Relaxed structures from a DFT study of interstitial C at the Si core of the basal 30° Shockley partial in SiC (P63mc)

They can include metastable forms and reference structures, such as a clean host or a free molecule. Learned potentials proposed many of the starting structures, and made any amorphous part.

The defect in the dipole's cell (C449Si448, charge +2), relaxed in r2SCAN:
897
Lattice="19.1785 -20.1684 -0.681 18.2296 20.1684 0.7312 0 0 12.3107" pbc="T T T"
C 20.682 -0.313 0.025
Si 17.135 0.312 0.043
Si 20.799 -2.202 0.146
C 15.389 -0.33 0.095
Si 11.866 0.266 0.05
C 17.285 -17.955 0.169
Si 20.846 -17.33 0.182
C 20.893 -15.44 0.239
Si 19.122 -14.806 0.249
C 20.89 -5.355 0.247
Si 19.096 -4.731 0.235
C 19.041 -2.836 0.167
C 24.428 -2.798 0.206
Si 15.484 -2.219 0.199
Si 26.2 -2.143 0.227
C 15.562 -15.432 0.271
C 19.144 -12.912 0.285
C 24.503 -12.924 0.309
Si 15.591 -12.284 0.321
Si 20.929 -12.289 0.286
C 15.593 -10.403 0.324
C 20.933 -10.397 0.3
Si 17.37 -9.771 0.301
Si 22.713 -9.764 0.321
C 17.36 -7.879 0.286
C 22.703 -7.862 0.317
Si 15.58 -7.261 0.3
Si 20.914 -7.247 0.285
C 15.559 -5.377 0.275
Si 13.778 -4.756 0.315
Si 24.464 -4.701 0.286
C 13.738 -2.864 0.279
Si 10.249 -2.319 0.338
C 13.81 -12.903 0.363
C 10.258 -10.395 0.431
C 26.288 -10.4 0.381
Si 12.038 -9.774 0.378
Si 28.071 -9.77 0.444
C 12.033 -7.895 0.358
Si 10.253 -7.286 0.42
Si 26.282 -7.217 0.39
C 10.249 -5.416 0.423
C 26.277 -5.295 0.361
C 28.066 -7.851 0.466
Si 8.479 -4.785 0.495
Si 29.902 -4.718 0.512
C 8.486 -2.908 0.533
C 29.955 -2.809 0.548
C 31.677 -5.348 0.575
Si 5.003 -2.221 0.644
Si 31.793 -2.198 0.645
Si 8.668 0.248 0.589
C 3.223 -2.845 0.656
C 5.079 -0.327 0.742
Si 30.327 0.357 0.748
C 32.002 -0.308 0.751
Si 3.334 0.313 0.766
Si 35.449 0.324 0.805
C 3.432 2.204 0.863
Si 7.054 2.788 0.933
Si 33.764 2.853 0.935
C 8.849 2.116 0.987
C 30.24 2.236 0.998
C 7.092 4.687 0.991
Si 5.307 5.339 0.958
Si 7.113 7.86 1.036
Si 10.698 5.298 1.12
Si 32.032 5.382 1.063
C 10.69 7.215 1.12
Si 28.494 2.938 1.176
C 28.493 4.796 1.185
C 26.711 7.291 1.244
Si 12.472 7.854 1.203
Si 28.489 7.906 1.179
C 12.464 9.757 1.21
Si 24.926 10.4 1.232
C 24.929 12.279 1.225
Si 12.476 12.919 1.234
C 12.497 4.686 1.259
C 23.172 4.756 1.342
Si 16.073 5.352 1.332
Si 26.711 5.419 1.261
C 16.051 7.248 1.284
C 21.381 7.267 1.317
Si 17.825 7.878 1.307
Si 23.149 7.902 1.292
C 17.818 9.767 1.292
C 23.149 9.777 1.269
Si 14.249 10.39 1.257
Si 19.596 10.401 1.293
C 14.254 12.293 1.272
C 19.605 12.293 1.297
Si 17.83 12.915 1.302
Si 23.16 12.909 1.27
C 17.856 14.806 1.328
C 23.176 14.791 1.298
Si 16.088 15.437 1.321
Si 21.413 15.431 1.33
C 14.338 2.191 1.429
C 19.699 2.216 1.448
C 24.968 2.258 1.354
Si 12.522 2.787 1.357
Si 17.908 2.839 1.44
Si 23.193 2.874 1.398
C 17.862 4.728 1.367
Si 21.392 5.379 1.355
C 16.139 17.336 1.373
Si 17.935 17.964 1.398
C 23.288 -0.301 1.539
Si 24.998 0.363 1.491
C 18.02 19.859 1.473
C 18.048 -0.323 1.588
Si 14.447 0.299 1.608
Si 19.788 0.321 1.553
C 19.94 -17.958 1.705
Si 18.182 -17.325 1.721
C 16.386 -2.848 1.738
C 21.711 -2.827 1.707
Si 18.138 -2.212 1.695
Si 23.47 -2.187 1.705
C 12.66 -0.352 1.698
C 18.222 -15.438 1.781
Si 16.457 -14.801 1.813
Si 21.799 -14.813 1.788
C 16.474 -12.912 1.85
C 21.821 -12.914 1.823
Si 18.257 -12.287 1.829
Si 23.609 -12.293 1.846
C 18.26 -10.401 1.838
Si 20.039 -9.768 1.837
C 14.694 -7.881 1.849
C 20.028 -7.872 1.826
Si 18.244 -7.254 1.819
C 18.22 -5.366 1.785
C 23.573 -5.339 1.822
Si 16.435 -4.74 1.797
Si 21.769 -4.724 1.782
C 27.186 -2.7 1.841
Si 12.825 -2.234 1.811
Si 12.929 -12.271 1.914
C 12.929 -10.398 1.908
C 23.61 -10.394 1.866
Si 14.704 -9.77 1.867
Si 25.393 -9.762 1.911
C 25.386 -7.845 1.918
Si 12.912 -7.266 1.885
Si 23.591 -7.236 1.861
C 12.892 -5.381 1.87
Si 11.112 -4.759 1.945
Si 27.176 -4.665 1.908
C 28.2 0.114 1.872
Si 9.365 -9.775 1.979
C 9.363 -7.902 1.964
Si 7.59 -7.276 2.024
Si 28.964 -7.227 2.021
C 7.598 -5.402 2.045
C 28.971 -5.306 2.03
C 11.065 -2.834 1.952
Si 5.84 -4.75 2.102
Si 32.589 -4.724 2.137
Si 7.667 -2.259 2.114
Si 29.049 -2.247 2.062
C 5.878 -2.857 2.158
C 32.643 -2.822 2.194
Si 2.355 -2.208 2.205
Si 34.453 -2.2 2.24
C 7.83 -0.368 2.192
C 2.428 -0.313 2.282
C 29.481 -0.257 2.263
C 34.557 -0.306 2.335
Si 0.681 0.321 2.299
Si 6.031 0.288 2.271
Si 32.821 0.338 2.354
C 6.129 2.176 2.438
Si 4.351 2.821 2.421
C 32.868 2.223 2.47
Si 31.124 2.87 2.541
C 4.398 4.715 2.48
Si 9.781 2.728 2.618
C 9.792 4.648 2.623
C 31.135 4.751 2.607
Si 8.003 5.31 2.554
C 8.009 7.225 2.58
Si 9.793 7.85 2.648
Si 29.383 5.427 2.698
C 29.38 7.295 2.708
C 9.787 9.76 2.674
Si 11.569 10.393 2.739
C 27.554 2.439 2.752
C 25.805 4.82 2.823
Si 13.393 5.33 2.8
C 13.375 7.234 2.758
C 24.037 7.291 2.832
Si 15.153 7.868 2.81
Si 25.814 7.907 2.787
C 15.144 9.762 2.803
C 20.485 9.772 2.832
C 25.816 9.776 2.764
Si 16.926 10.395 2.827
Si 22.261 10.404 2.813
C 11.568 12.307 2.76
C 16.933 12.293 2.836
C 22.269 12.29 2.811
Si 15.156 12.915 2.82
Si 20.497 12.916 2.837
C 15.181 14.811 2.846
C 11.606 2.137 2.898
Si 25.785 2.971 2.853
C 15.189 4.715 2.872
C 20.522 4.737 2.908
Si 18.738 5.364 2.899
Si 24.031 5.417 2.864
C 18.719 7.257 2.855
Si 20.489 7.888 2.853
C 20.519 14.802 2.863
Si 18.754 15.436 2.877
C 18.8 17.331 2.93
C 17.033 2.207 2.988
C 22.345 2.229 2.963
Si 15.233 2.825 2.958
Si 20.56 2.851 2.975
C 15.398 -0.334 3.14
C 20.678 -0.315 3.117
C 25.726 -0.289 3.083
Si 17.14 0.311 3.102
Si 22.411 0.334 3.079
C 19.038 -2.837 3.25
Si 20.795 -2.205 3.229
Si 27.223 0.677 3.238
C 17.283 -17.955 3.251
Si 20.847 -17.331 3.258
C 20.894 -15.44 3.316
Si 19.122 -14.806 3.326
C 20.889 -5.357 3.328
Si 19.094 -4.732 3.315
C 13.739 -2.868 3.336
C 24.406 -2.808 3.281
Si 15.485 -2.223 3.265
Si 26.168 -2.13 3.311
Si 11.79 0.255 3.299
C 15.56 -15.433 3.351
C 13.809 -12.903 3.441
C 19.144 -12.912 3.362
C 24.502 -12.921 3.386
Si 15.59 -12.285 3.397
Si 20.929 -12.288 3.363
C 15.593 -10.403 3.399
C 20.932 -10.397 3.378
Si 17.37 -9.771 3.378
Si 22.713 -9.765 3.4
C 12.033 -7.894 3.436
C 17.361 -7.88 3.362
C 22.703 -7.862 3.397
Si 15.581 -7.261 3.378
Si 20.913 -7.248 3.364
C 15.56 -5.377 3.35
C 26.273 -5.293 3.437
Si 13.779 -4.758 3.387
Si 24.455 -4.705 3.363
C 10.258 -10.392 3.51
C 26.288 -10.4 3.458
Si 12.038 -9.773 3.454
Si 28.07 -9.768 3.522
C 28.065 -7.848 3.544
Si 10.253 -7.287 3.488
Si 26.281 -7.215 3.467
C 10.247 -5.418 3.493
Si 8.476 -4.791 3.584
Si 29.893 -4.702 3.598
C 8.474 -2.918 3.644
C 29.932 -2.768 3.643
Si 10.228 -2.317 3.598
C 31.67 -5.338 3.654
C 3.224 -2.844 3.727
Si 5.004 -2.221 3.713
Si 31.773 -2.182 3.735
C 5.088 -0.327 3.785
Si 3.338 0.313 3.823
Si 8.596 0.263 3.838
C 31.908 -0.289 3.875
Si 35.446 0.324 3.894
C 3.434 2.203 3.938
Si 30.187 0.362 3.961
Si 7.04 2.804 4.017
Si 33.761 2.852 4.018
Si 5.304 5.345 4.036
C 8.814 2.139 4.083
C 30.206 2.249 4.079
C 7.085 4.697 4.07
Si 32.03 5.381 4.141
Si 7.113 7.86 4.114
C 10.219 -0.507 4.161
Si 10.7 5.298 4.194
C 10.691 7.215 4.196
Si 28.491 2.994 4.251
C 12.502 4.69 4.33
C 28.493 4.836 4.258
Si 26.707 5.433 4.339
C 26.709 7.3 4.322
Si 12.472 7.854 4.28
Si 28.489 7.909 4.259
C 12.464 9.758 4.288
C 23.149 9.778 4.349
Si 14.248 10.391 4.334
Si 24.926 10.401 4.31
C 14.251 12.297 4.35
C 24.93 12.28 4.302
Si 12.472 12.924 4.313
Si 23.16 12.91 4.346
C 24.978 2.259 4.442
Si 12.535 2.797 4.428
C 17.86 4.726 4.446
C 23.174 4.758 4.421
Si 16.071 5.35 4.411
Si 21.392 5.379 4.436
C 16.05 7.247 4.362
C 21.381 7.267 4.396
Si 17.825 7.878 4.385
Si 23.149 7.904 4.373
C 17.817 9.767 4.37
Si 19.596 10.401 4.372
C 19.604 12.293 4.375
Si 17.83 12.915 4.38
C 17.855 14.806 4.406
C 23.176 14.791 4.37
Si 16.087 15.438 4.401
Si 21.414 15.432 4.406
C 14.355 2.192 4.502
C 19.696 2.215 4.529
Si 17.905 2.837 4.52
Si 23.196 2.876 4.483
C 16.138 17.335 4.456
Si 17.934 17.964 4.479
Si 19.78 0.321 4.641
Si 24.96 0.36 4.622
C 18.017 19.859 4.558
C 18.032 -0.321 4.672
C 23.27 -0.306 4.674
Si 14.532 0.298 4.67
C 19.944 -17.958 4.783
Si 18.183 -17.325 4.799
C 16.376 -2.844 4.818
C 21.711 -2.829 4.789
Si 18.132 -2.211 4.776
Si 23.47 -2.192 4.792
C 12.845 -0.367 4.755
C 18.223 -15.437 4.859
Si 16.458 -14.8 4.891
Si 21.796 -14.809 4.866
C 16.474 -12.91 4.927
C 21.82 -12.911 4.9
Si 18.257 -12.287 4.907
Si 23.609 -12.293 4.924
C 18.26 -10.4 4.916
C 23.61 -10.394 4.945
Si 14.709 -9.775 4.944
Si 20.039 -9.768 4.915
C 14.705 -7.894 4.926
C 20.027 -7.872 4.905
Si 18.243 -7.253 4.897
Si 23.592 -7.235 4.94
C 12.926 -5.42 4.947
C 18.217 -5.365 4.865
C 23.573 -5.337 4.905
Si 16.43 -4.738 4.876
Si 21.768 -4.725 4.862
C 27.19 -2.705 4.906
Si 12.87 -2.261 4.885
Si 12.929 -12.271 4.993
C 12.929 -10.398 4.985
Si 25.393 -9.761 4.988
C 9.366 -7.894 5.043
C 25.386 -7.845 4.995
Si 12.929 -7.286 4.963
Si 11.152 -4.838 5.02
Si 27.181 -4.655 4.981
C 11.165 -3.01 5.021
Si 9.366 -9.771 5.058
Si 7.589 -7.278 5.103
Si 28.964 -7.225 5.098
C 7.591 -5.407 5.125
C 28.971 -5.305 5.108
Si 5.83 -4.756 5.18
Si 32.587 -4.723 5.217
C 5.846 -2.87 5.237
Si 7.604 -2.251 5.196
Si 29.035 -2.155 5.191
C 32.635 -2.822 5.273
Si 2.363 -2.208 5.282
Si 34.445 -2.201 5.319
C 7.618 -0.358 5.292
C 2.448 -0.313 5.358
C 34.539 -0.305 5.416
Si 0.69 0.32 5.377
Si 5.934 0.304 5.362
Si 32.797 0.336 5.442
C 29.263 -0.281 5.473
Si 27.612 0.552 5.49
C 6.105 2.19 5.518
C 32.858 2.223 5.549
Si 4.34 2.834 5.5
Si 31.115 2.874 5.623
C 4.392 4.723 5.558
Si 8.004 5.311 5.631
Si 9.8 2.741 5.685
C 9.797 4.655 5.699
C 31.131 4.753 5.686
C 8.009 7.225 5.658
Si 9.793 7.849 5.726
C 27.621 2.373 5.816
Si 29.38 5.429 5.784
C 13.373 7.232 5.837
C 29.379 7.296 5.792
C 9.787 9.76 5.75
C 25.817 9.778 5.843
Si 11.569 10.393 5.816
C 11.568 12.307 5.838
C 10.244 -0.516 5.899
Si 25.843 2.934 5.937
C 25.827 4.795 5.897
Si 13.391 5.327 5.881
Si 24.047 5.405 5.941
C 18.72 7.257 5.932
C 24.043 7.284 5.909
Si 15.152 7.867 5.888
Si 20.49 7.888 5.931
Si 25.817 7.909 5.867
C 15.143 9.762 5.88
C 20.486 9.772 5.91
Si 16.925 10.395 5.905
Si 22.262 10.405 5.892
C 16.932 12.293 5.914
C 22.27 12.292 5.89
Si 15.155 12.915 5.899
Si 20.498 12.916 5.914
C 15.179 14.81 5.923
C 20.521 14.803 5.941
C 11.637 2.155 5.958
C 22.346 2.231 6.044
Si 15.229 2.824 6.039
C 15.187 4.715 5.953
C 20.523 4.738 5.987
Si 18.738 5.364 5.977
Si 18.755 15.436 5.954
C 18.804 17.331 6.007
C 17.03 2.207 6.071
Si 20.561 2.852 6.054
C 20.679 -0.314 6.209
C 26.038 -0.247 6.154
Si 11.866 0.266 6.205
Si 17.135 0.312 6.202
Si 22.409 0.338 6.181
C 17.281 -17.955 6.326
Si 20.847 -17.329 6.336
C 19.041 -2.836 6.328
Si 20.799 -2.203 6.31
C 15.389 -0.33 6.252
C 15.56 -15.432 6.429
C 20.894 -15.439 6.394
Si 19.123 -14.804 6.404
C 19.145 -12.911 6.44
Si 20.93 -12.288 6.441
C 17.36 -7.879 6.442
Si 20.914 -7.247 6.443
C 15.559 -5.377 6.432
C 20.89 -5.354 6.408
Si 19.096 -4.731 6.393
Si 24.468 -4.696 6.44
C 13.738 -2.864 6.435
C 24.436 -2.789 6.357
Si 15.484 -2.219 6.356
Si 26.217 -2.134 6.385
C 13.809 -12.904 6.519
C 24.504 -12.924 6.464
Si 15.591 -12.284 6.476
C 15.593 -10.403 6.479
C 20.933 -10.397 6.456
C 26.288 -10.4 6.536
Si 12.037 -9.774 6.533
Si 17.37 -9.771 6.457
Si 22.714 -9.764 6.478
C 12.033 -7.895 6.514
C 22.704 -7.861 6.475
Si 15.58 -7.261 6.457
Si 26.282 -7.215 6.542
C 26.278 -5.296 6.511
Si 13.778 -4.756 6.471
Si 10.249 -2.319 6.493
C 10.258 -10.395 6.589
Si 28.071 -9.769 6.599
C 28.066 -7.85 6.62
Si 10.253 -7.286 6.575
C 10.249 -5.416 6.578
C 31.672 -5.347 6.732
Si 8.479 -4.785 6.651
Si 29.896 -4.706 6.679
C 8.486 -2.908 6.689
C 29.936 -2.801 6.727
Si 8.669 0.248 6.744
C 3.224 -2.845 6.811
Si 5.003 -2.221 6.799
Si 31.76 -2.191 6.816
C 5.08 -0.327 6.896
Si 3.336 0.314 6.921
C 31.88 -0.294 6.962
Si 35.441 0.324 6.967
Si 30.153 0.365 7.007
C 3.433 2.204 7.018
C 8.849 2.116 7.142
Si 7.054 2.788 7.088
Si 33.758 2.853 7.095
C 7.092 4.687 7.146
Si 5.307 5.34 7.113
C 30.223 2.242 7.169
Si 32.029 5.381 7.219
Si 7.113 7.861 7.191
Si 28.508 2.946 7.313
C 28.489 4.801 7.34
Si 10.697 5.298 7.275
C 10.69 7.215 7.275
Si 28.488 7.906 7.34
C 12.496 4.686 7.414
Si 26.711 5.419 7.416
C 16.051 7.248 7.44
C 26.711 7.291 7.4
Si 12.472 7.854 7.358
Si 23.152 7.899 7.45
C 12.464 9.757 7.365
C 17.818 9.767 7.447
C 23.15 9.775 7.427
Si 14.249 10.39 7.412
Si 19.596 10.401 7.449
Si 24.926 10.4 7.389
C 14.253 12.294 7.427
C 24.93 12.278 7.381
Si 12.474 12.921 7.391
Si 23.16 12.909 7.426
C 24.997 2.267 7.508
Si 12.521 2.787 7.512
C 17.862 4.728 7.524
C 23.181 4.755 7.497
Si 16.072 5.352 7.488
Si 21.397 5.377 7.512
C 21.383 7.266 7.473
Si 17.826 7.878 7.463
C 19.604 12.293 7.452
Si 17.83 12.915 7.457
C 17.855 14.805 7.483
C 23.176 14.791 7.453
Si 16.087 15.437 7.477
Si 21.414 15.431 7.485
C 16.138 17.334 7.531
Si 25.097 0.391 7.643
C 14.337 2.191 7.585
C 19.698 2.217 7.607
Si 17.907 2.84 7.597
Si 23.209 2.875 7.557
Si 17.933 17.964 7.554
C 18.015 19.86 7.631
C 23.373 -0.291 7.727
Si 19.786 0.323 7.722
C 18.047 -0.322 7.751
Si 14.444 0.299 7.763
C 19.942 -17.957 7.859
Si 18.184 -17.323 7.874
C 18.224 -15.436 7.935
Si 21.799 -14.813 7.943
C 18.221 -5.365 7.943
Si 21.776 -4.719 7.938
C 16.387 -2.847 7.896
C 21.73 -2.818 7.865
Si 18.139 -2.21 7.854
Si 23.499 -2.183 7.866
C 12.658 -0.352 7.854
Si 16.459 -14.798 7.967
C 16.476 -12.91 8.004
C 21.822 -12.914 7.978
Si 18.258 -12.286 7.984
Si 23.609 -12.293 8.001
C 18.261 -10.4 7.993
C 23.611 -10.394 8.022
Si 14.703 -9.771 8.022
Si 20.039 -9.767 7.993
C 14.693 -7.883 8.004
C 20.029 -7.871 7.983
Si 12.912 -7.267 8.041
Si 18.244 -7.253 7.975
Si 23.595 -7.232 8.017
C 12.892 -5.382 8.025
C 23.58 -5.332 7.98
Si 16.435 -4.74 7.954
C 27.194 -2.732 7.987
Si 12.824 -2.234 7.966
Si 12.926 -12.275 8.071
C 12.927 -10.402 8.063
Si 9.364 -9.775 8.136
Si 25.394 -9.761 8.065
C 9.362 -7.902 8.12
C 25.387 -7.845 8.072
Si 11.112 -4.759 8.101
Si 27.184 -4.67 8.059
C 11.065 -2.834 8.107
Si 7.59 -7.277 8.18
Si 28.966 -7.23 8.177
C 7.599 -5.403 8.2
C 28.973 -5.318 8.187
Si 5.84 -4.75 8.257
Si 32.588 -4.726 8.292
C 5.878 -2.857 8.313
C 32.64 -2.826 8.348
Si 7.667 -2.259 8.27
Si 29.025 -2.182 8.253
C 7.83 -0.368 8.348
Si 2.357 -2.208 8.359
Si 34.446 -2.202 8.394
C 2.432 -0.313 8.435
Si 6.032 0.288 8.426
C 29.173 -0.276 8.49
C 34.538 -0.305 8.49
Si 0.686 0.321 8.451
Si 32.791 0.335 8.509
C 6.13 2.176 8.594
C 32.862 2.222 8.628
Si 4.351 2.821 8.575
C 4.399 4.715 8.635
Si 31.121 2.874 8.702
Si 8.002 5.31 8.71
C 8.009 7.224 8.735
Si 9.781 2.728 8.773
C 9.792 4.648 8.778
C 31.133 4.751 8.765
Si 9.793 7.849 8.803
C 9.787 9.759 8.828
Si 27.616 0.534 8.864
C 27.602 2.326 8.882
Si 29.375 5.409 8.862
C 13.374 7.234 8.913
C 29.377 7.282 8.87
Si 25.818 7.903 8.944
C 25.816 9.773 8.921
Si 11.57 10.391 8.894
C 11.569 12.303 8.915
Si 25.827 2.929 9.021
C 15.188 4.716 9.027
C 25.828 4.787 8.977
Si 13.392 5.331 8.955
Si 24.048 5.401 9.019
C 18.72 7.256 9.01
C 24.044 7.28 8.988
Si 15.153 7.867 8.965
Si 20.491 7.887 9.008
C 15.143 9.762 8.958
C 20.486 9.771 8.988
Si 16.926 10.395 8.982
Si 22.262 10.403 8.969
C 16.933 12.292 8.991
C 22.269 12.289 8.967
Si 15.155 12.914 8.976
Si 20.497 12.915 8.992
C 15.181 14.808 9.001
C 20.52 14.801 9.018
Si 18.755 15.435 9.031
C 11.606 2.137 9.054
C 17.03 2.207 9.143
C 22.356 2.231 9.116
Si 15.232 2.826 9.113
Si 20.567 2.851 9.129
C 20.526 4.737 9.064
Si 18.74 5.363 9.055
C 18.802 17.329 9.083
Si 22.451 0.34 9.241
C 15.395 -0.334 9.295
C 20.705 -0.309 9.273
C 26.057 -0.265 9.255
Si 17.135 0.312 9.258
C 17.287 -17.953 9.4
Si 20.848 -17.33 9.412
C 19.047 -2.833 9.405
C 24.444 -2.791 9.438
Si 15.483 -2.222 9.42
Si 20.808 -2.199 9.384
C 15.563 -15.429 9.504
C 20.894 -15.44 9.471
Si 19.123 -14.805 9.481
C 19.145 -12.911 9.517
C 24.501 -12.921 9.542
Si 20.93 -12.288 9.519
C 20.933 -10.397 9.533
Si 17.37 -9.771 9.533
C 17.36 -7.88 9.518
Si 15.58 -7.262 9.534
Si 20.915 -7.245 9.52
C 15.559 -5.377 9.506
C 20.893 -5.352 9.483
Si 13.779 -4.759 9.543
Si 19.098 -4.729 9.47
Si 24.471 -4.699 9.519
C 13.738 -2.868 9.492
Si 26.23 -2.162 9.471
Si 11.789 0.255 9.454
C 13.811 -12.903 9.596
Si 15.591 -12.284 9.552
C 15.593 -10.403 9.554
C 26.288 -10.401 9.613
Si 12.037 -9.776 9.609
Si 22.714 -9.764 9.555
C 12.032 -7.896 9.591
C 22.705 -7.86 9.551
Si 10.252 -7.287 9.643
Si 26.283 -7.218 9.622
C 10.247 -5.418 9.649
C 26.28 -5.3 9.593
C 10.257 -10.397 9.666
Si 28.071 -9.771 9.677
C 28.066 -7.854 9.699
Si 8.476 -4.791 9.74
C 31.673 -5.348 9.808
Si 29.896 -4.707 9.752
C 8.474 -2.918 9.8
C 29.936 -2.796 9.797
Si 10.228 -2.317 9.754
C 3.225 -2.844 9.882
Si 5.005 -2.221 9.868
Si 31.761 -2.195 9.885
C 5.089 -0.327 9.94
C 31.867 -0.295 10.019
Si 3.34 0.313 9.978
Si 8.596 0.263 9.994
Si 35.458 0.326 10.032
Si 30.136 0.372 10.089
C 3.435 2.203 10.093
C 8.814 2.139 10.239
C 30.218 2.244 10.242
Si 7.04 2.804 10.173
Si 33.766 2.857 10.166
C 7.084 4.697 10.225
Si 5.304 5.344 10.191
C 10.218 -0.508 10.317
Si 10.699 5.298 10.349
Si 32.033 5.383 10.294
Si 7.112 7.86 10.269
Si 28.491 2.91 10.429
C 28.479 4.774 10.419
C 10.69 7.215 10.351
Si 12.472 7.853 10.435
Si 28.487 7.903 10.415
C 12.465 9.756 10.443
C 12.502 4.69 10.485
Si 26.709 5.412 10.498
C 16.05 7.247 10.517
C 26.711 7.285 10.478
Si 17.825 7.878 10.54
Si 23.153 7.897 10.528
C 17.818 9.767 10.524
C 23.15 9.774 10.504
Si 14.249 10.39 10.489
Si 19.596 10.4 10.527
Si 24.926 10.399 10.466
C 14.253 12.293 10.505
C 19.605 12.292 10.53
C 24.93 12.279 10.457
Si 12.474 12.92 10.468
Si 17.831 12.914 10.535
Si 23.16 12.909 10.501
C 23.176 14.791 10.526
C 24.997 2.259 10.589
Si 12.534 2.797 10.583
Si 23.211 2.872 10.635
C 17.861 4.726 10.6
C 23.182 4.753 10.575
Si 16.071 5.35 10.565
Si 21.398 5.377 10.59
C 21.384 7.265 10.551
C 17.857 14.804 10.561
Si 16.089 15.435 10.553
Si 21.414 15.431 10.561
C 16.144 17.332 10.604
Si 17.937 17.964 10.63
C 14.354 2.192 10.657
C 19.696 2.216 10.679
Si 17.905 2.838 10.673
C 18.026 19.859 10.705
C 18.031 -0.32 10.821
C 23.368 -0.291 10.794
Si 14.53 0.298 10.825
Si 19.781 0.321 10.787
Si 25.099 0.38 10.753
C 19.945 -17.959 10.937
C 21.729 -2.82 10.941
Si 18.133 -2.209 10.928
Si 23.495 -2.182 10.942
C 12.844 -0.367 10.911
Si 18.185 -17.325 10.952
C 18.224 -15.437 11.013
Si 16.459 -14.799 11.045
Si 21.796 -14.809 11.022
C 18.218 -5.364 11.018
Si 16.43 -4.738 11.031
Si 21.776 -4.719 11.015
C 16.377 -2.843 10.972
Si 12.869 -2.261 11.04
C 16.475 -12.91 11.082
C 21.82 -12.912 11.056
Si 12.927 -12.275 11.147
Si 18.257 -12.287 11.062
Si 23.609 -12.294 11.079
C 12.928 -10.401 11.141
C 18.26 -10.4 11.071
C 23.611 -10.394 11.1
Si 14.708 -9.777 11.1
Si 20.039 -9.768 11.07
Si 25.393 -9.762 11.144
C 14.704 -7.896 11.082
C 20.028 -7.871 11.059
Si 12.929 -7.287 11.118
Si 18.243 -7.253 11.051
Si 23.594 -7.234 11.094
C 12.925 -5.421 11.102
C 23.579 -5.334 11.056
Si 27.186 -4.669 11.14
C 27.198 -2.729 11.073
Si 9.366 -9.771 11.213
C 9.365 -7.894 11.198
C 25.387 -7.845 11.151
Si 11.152 -4.838 11.175
C 11.165 -3.01 11.177
Si 7.589 -7.278 11.258
Si 28.966 -7.232 11.253
C 7.59 -5.407 11.28
C 28.974 -5.319 11.263
Si 5.83 -4.756 11.336
Si 29.039 -2.169 11.326
Si 32.592 -4.729 11.365
C 5.845 -2.87 11.393
C 32.648 -2.83 11.415
Si 7.604 -2.251 11.352
Si 2.364 -2.208 11.437
C 7.617 -0.358 11.448
Si 34.455 -2.203 11.464
C 2.449 -0.313 11.512
C 34.569 -0.307 11.544
Si 0.693 0.319 11.529
Si 5.933 0.304 11.518
C 29.216 -0.273 11.579
Si 32.84 0.34 11.551
C 6.105 2.19 11.674
C 32.871 2.225 11.694
Si 4.34 2.833 11.656
C 4.392 4.723 11.713
Si 9.8 2.741 11.841
Si 31.129 2.882 11.773
C 31.136 4.756 11.838
Si 8.004 5.311 11.787
C 8.009 7.225 11.813
C 9.797 4.655 11.855
Si 29.376 5.409 11.935
C 29.377 7.282 11.941
Si 9.793 7.848 11.881
C 9.787 9.758 11.906
C 27.603 2.298 11.997
Si 13.391 5.327 12.036
C 13.373 7.231 11.992
Si 15.152 7.866 12.043
Si 25.818 7.904 12.021
C 15.143 9.761 12.036
C 25.817 9.775 11.997
Si 11.57 10.391 11.971
Si 22.261 10.405 12.046
C 11.57 12.303 11.993
C 22.27 12.292 12.044
C 10.244 -0.516 12.055
C 11.637 2.155 12.113
Si 25.838 2.911 12.104
C 15.187 4.715 12.108
C 20.523 4.737 12.139
C 25.829 4.778 12.058
Si 18.738 5.364 12.131
Si 24.049 5.398 12.099
C 18.719 7.257 12.087
C 24.045 7.279 12.066
Si 20.49 7.888 12.085
C 20.486 9.772 12.065
Si 16.926 10.394 12.06
C 16.933 12.292 12.069
Si 15.157 12.913 12.053
Si 20.498 12.916 12.069
C 15.183 14.807 12.078
C 20.521 14.802 12.096
Si 18.756 15.436 12.109
C 17.03 2.207 12.225
C 22.345 2.23 12.187
Si 15.23 2.824 12.193
Si 20.561 2.851 12.203
C 18.805 17.331 12.161
C 25.994 -0.266 12.313
Si 22.418 0.335 12.297
Si 27.683 0.468 12.346
